Relaxed structures from a DFT study of ZrCl4 adsorbed on bare cubic TaN(100), distorted

They can include metastable forms and reference structures, such as a clean host or a free molecule. Learned potentials proposed many of the starting structures, and made any amorphous part.

A slab (Cl4N48Ta48Zr), relaxed in r2SCAN+rVV10 with the first 32 atoms held:
101
Lattice="12.4087 0 0 0 12.4087 0 0 0 26" pbc="T T F"
N 0 0 5
N 3.102 0 5
N 6.204 0 5
N 9.306 0 5
Ta 1.551 1.551 5
Ta 4.653 1.551 5
Ta 7.755 1.551 5
Ta 10.858 1.551 5
N 0 3.102 5
N 3.102 3.102 5
N 6.204 3.102 5
N 9.306 3.102 5
Ta 1.551 4.653 5
Ta 4.653 4.653 5
Ta 7.755 4.653 5
Ta 10.858 4.653 5
N 0 6.204 5
N 3.102 6.204 5
N 6.204 6.204 5
N 9.306 6.204 5
Ta 1.551 7.755 5
Ta 4.653 7.755 5
Ta 7.755 7.755 5
Ta 10.858 7.755 5
N 0 9.306 5
N 3.102 9.306 5
N 6.204 9.306 5
N 9.306 9.306 5
Ta 1.551 10.858 5
Ta 4.653 10.858 5
Ta 7.755 10.858 5
Ta 10.858 10.858 5
Ta 9.159 0 7.111
N 4.582 1.384 7.101
N 10.854 1.372 7.141
N 1.605 1.748 7.103
N 7.774 1.717 7.138
Ta 9.468 3.102 7.105
N 1.594 4.486 7.097
N 10.869 4.823 7.124
N 4.696 4.857 7.065
Ta 9.154 6.204 7.138
N 4.696 7.551 7.065
N 10.869 7.585 7.124
N 1.594 7.922 7.097
Ta 9.468 9.306 7.105
N 1.605 10.66 7.103
N 7.775 10.691 7.138
N 4.582 11.024 7.101
N 10.853 11.037 7.14
Ta 0.145 0 7.164
Ta 2.875 0 7.151
Ta 6.284 0 7.215
Ta 3.311 3.147 7.186
Ta 6.065 3.118 7.223
Ta 12.324 3.097 7.215
N 7.792 4.469 7.161
Ta 0.166 6.204 7.192
Ta 2.957 6.204 7.187
Ta 6.42 6.204 7.176
N 7.792 7.939 7.161
Ta 3.31 9.261 7.186
Ta 6.065 9.29 7.223
Ta 12.324 9.311 7.215
Ta 4.788 1.429 9.224
Ta 7.633 1.423 9.241
Ta 1.445 1.633 9.219
Ta 10.994 1.65 9.233
Ta 10.994 4.544 9.221
Ta 1.423 4.58 9.22
Ta 1.423 7.828 9.22
Ta 10.993 7.864 9.22
Ta 1.444 10.775 9.219
Ta 10.994 10.758 9.233
Ta 4.788 10.98 9.224
Ta 7.633 10.985 9.241
N 9.353 3.073 9.315
Ta 4.612 4.503 9.26
N 3.049 6.204 9.331
N 6.016 6.204 9.324
N 9.436 6.204 9.314
Ta 4.611 7.905 9.26
N 9.353 9.335 9.315
N 3.07 0 9.356
N 9.312 0 9.352
N 3.08 3.01 9.399
Ta 7.758 4.758 9.393
Ta 7.758 7.65 9.393
N 3.08 9.398 9.399
N 12.387 0 9.549
N 6.265 3.068 9.464
N 12.403 6.204 9.541
N 6.264 9.34 9.464
N 0.017 3.092 9.912
N 0.017 9.316 9.912
N 6.203 0 9.982
Zr 6.333 6.204 11.47
Cl 4.501 4.441 11.798
Cl 4.501 7.967 11.798
Cl 8.095 4.458 11.857
Cl 8.094 7.95 11.857

A slab (Cl4N48Ta48Zr), relaxed in rev-vdW-DF2 with the first 32 atoms held:
101
Lattice="12.4534 0 0 0 12.4534 0 0 0 26.0936" pbc="T T F"
N 0 0 5.018
N 3.113 0 5.018
N 6.226 0 5.018
N 9.339 0 5.018
Ta 1.557 1.557 5.018
Ta 4.67 1.557 5.018
Ta 7.783 1.557 5.018
Ta 10.897 1.557 5.018
N 0 3.113 5.018
N 3.113 3.113 5.018
N 6.226 3.113 5.018
N 9.339 3.113 5.018
Ta 1.557 4.67 5.018
Ta 4.67 4.67 5.018
Ta 7.783 4.67 5.018
Ta 10.897 4.67 5.018
N 0 6.226 5.018
N 3.113 6.226 5.018
N 6.226 6.226 5.018
N 9.339 6.226 5.018
Ta 1.557 7.783 5.018
Ta 4.67 7.783 5.018
Ta 7.783 7.783 5.018
Ta 10.897 7.783 5.018
N 0 9.339 5.018
N 3.113 9.339 5.018
N 6.226 9.339 5.018
N 9.339 9.339 5.018
Ta 1.557 10.897 5.018
Ta 4.67 10.897 5.018
Ta 7.783 10.897 5.018
Ta 10.897 10.897 5.018
N 4.639 1.394 7.141
N 1.524 1.745 7.112
N 7.787 1.721 7.148
N 1.526 4.481 7.113
N 7.787 4.505 7.148
N 4.637 4.833 7.141
N 4.633 7.595 7.144
N 1.597 7.944 7.143
N 1.598 10.736 7.143
N 4.633 11.085 7.144
Ta 2.922 0.031 7.2
Ta 6.321 -0.001 7.242
N 10.861 1.378 7.173
Ta 3.244 3.112 7.208
Ta 6.086 3.113 7.225
Ta 9.499 3.113 7.186
Ta 12.265 3.114 7.199
N 10.861 4.849 7.172
Ta 2.921 6.196 7.199
Ta 6.321 6.227 7.241
Ta 9.187 6.234 7.15
N 10.884 7.625 7.162
N 7.779 7.956 7.163
Ta 3.306 9.339 7.175
Ta 6.092 9.339 7.211
Ta 9.474 9.341 7.156
Ta 12.363 9.339 7.249
N 7.779 10.723 7.162
N 10.884 11.056 7.163
Ta 9.187 12.446 7.15
Ta 0.126 0.021 7.251
Ta 0.125 6.205 7.253
Ta 1.593 1.422 9.321
Ta 4.784 1.525 9.261
Ta 7.677 1.472 9.254
Ta 4.784 4.7 9.261
Ta 1.589 4.805 9.321
Ta 7.677 4.754 9.254
Ta 4.749 7.748 9.259
Ta 7.67 7.724 9.267
Ta 1.449 7.874 9.264
Ta 10.989 7.893 9.275
Ta 1.45 10.805 9.264
Ta 10.989 10.787 9.274
Ta 4.75 10.932 9.259
Ta 7.671 10.955 9.267
Ta 10.902 1.628 9.41
N 0.153 3.113 9.361
N 3.168 3.113 9.392
N 9.233 3.113 9.378
Ta 10.902 4.6 9.41
N 3.138 6.304 9.426
N 9.308 6.259 9.368
N 3.145 9.339 9.435
N 9.317 9.339 9.42
N 3.138 12.375 9.428
N 9.308 12.421 9.368
N 12.402 6.273 9.51
N 12.403 12.408 9.509
N 6.24 3.113 9.609
N 6.239 9.339 9.625
N 6.201 6.24 9.806
N 6.202 12.439 9.806
N 0.008 9.341 9.896
Zr 12.381 3.113 11.511
Cl 1.733 1.344 11.859
Cl 10.611 1.369 11.893
Cl 1.731 4.883 11.859
Cl 10.611 4.858 11.893

A slab (Cl4N48Ta48Zr), relaxed in vdW-DF2 with the first 32 atoms held:
101
Lattice="12.7711 0 0 0 12.7711 0 0 0 26.7592" pbc="T T F"
N 0 0 5.146
N 3.193 0 5.146
N 6.385 0 5.146
N 9.578 0 5.146
Ta 1.596 1.596 5.146
Ta 4.789 1.596 5.146
Ta 7.981 1.596 5.146
Ta 11.175 1.596 5.146
N 0 3.193 5.146
N 3.193 3.193 5.146
N 6.385 3.193 5.146
N 9.578 3.193 5.146
Ta 1.596 4.789 5.146
Ta 4.789 4.789 5.146
Ta 7.981 4.789 5.146
Ta 11.175 4.789 5.146
N 0 6.385 5.146
N 3.193 6.385 5.146
N 6.385 6.385 5.146
N 9.578 6.385 5.146
Ta 1.596 7.981 5.146
Ta 4.789 7.981 5.146
Ta 7.981 7.981 5.146
Ta 11.175 7.981 5.146
N 0 9.578 5.146
N 3.193 9.578 5.146
N 6.385 9.578 5.146
N 9.578 9.578 5.146
Ta 1.596 11.175 5.146
Ta 4.789 11.175 5.146
Ta 7.981 11.175 5.146
Ta 11.175 11.175 5.146
Ta 9.429 0.024 7.311
N 4.73 1.433 7.323
N 1.53 1.811 7.272
N 1.532 4.574 7.274
N 4.728 4.952 7.323
Ta 9.429 6.361 7.311
N 4.727 7.784 7.327
N 1.695 8.158 7.32
Ta 9.741 9.579 7.322
N 1.696 10.999 7.32
N 4.727 11.373 7.327
Ta 0.156 0.003 7.437
Ta 2.974 0.053 7.396
N 11.182 1.427 7.353
N 7.961 1.769 7.358
Ta 3.336 3.192 7.398
Ta 6.207 3.193 7.398
Ta 9.719 3.193 7.361
N 7.961 4.616 7.358
N 11.182 4.959 7.352
Ta 2.973 6.333 7.395
Ta 0.155 6.382 7.438
N 11.143 7.806 7.378
N 8.012 8.147 7.371
Ta 3.454 9.578 7.36
Ta 6.242 9.578 7.384
N 8.012 11.009 7.37
N 11.143 11.35 7.379
Ta 6.453 6.389 7.467
Ta 12.705 9.578 7.453
Ta 6.453 12.766 7.468
Ta 12.548 3.194 7.571
Ta 1.666 1.395 9.531
Ta 4.949 1.504 9.533
Ta 7.813 1.489 9.534
Ta 4.949 4.88 9.533
Ta 7.813 4.896 9.534
Ta 1.662 4.99 9.531
Ta 7.835 7.828 9.545
Ta 4.929 7.871 9.534
Ta 1.464 8.134 9.519
Ta 1.465 11.022 9.519
Ta 11.347 11.023 9.55
Ta 4.93 11.285 9.534
Ta 7.836 11.328 9.545
N 9.507 0.006 9.578
N 3.232 3.193 9.556
N 9.405 3.193 9.602
N 9.507 6.379 9.578
Ta 11.347 8.134 9.551
N 3.23 9.578 9.588
N 9.642 9.578 9.592
Ta 11.107 1.712 9.679
N 0.215 3.193 9.721
Ta 11.107 4.674 9.679
N 12.714 6.413 9.728
N 3.23 6.481 9.656
N 3.23 12.674 9.658
N 12.715 12.744 9.727
N 6.368 3.193 9.818
N 6.443 9.578 9.78
N 6.372 6.393 10.279
N 0.018 9.579 10.323
N 6.373 12.763 10.279
Zr 12.645 3.193 11.836
Cl 1.738 1.383 12.173
Cl 10.851 1.411 12.248
Cl 1.735 5.003 12.173
Cl 10.851 4.975 12.248
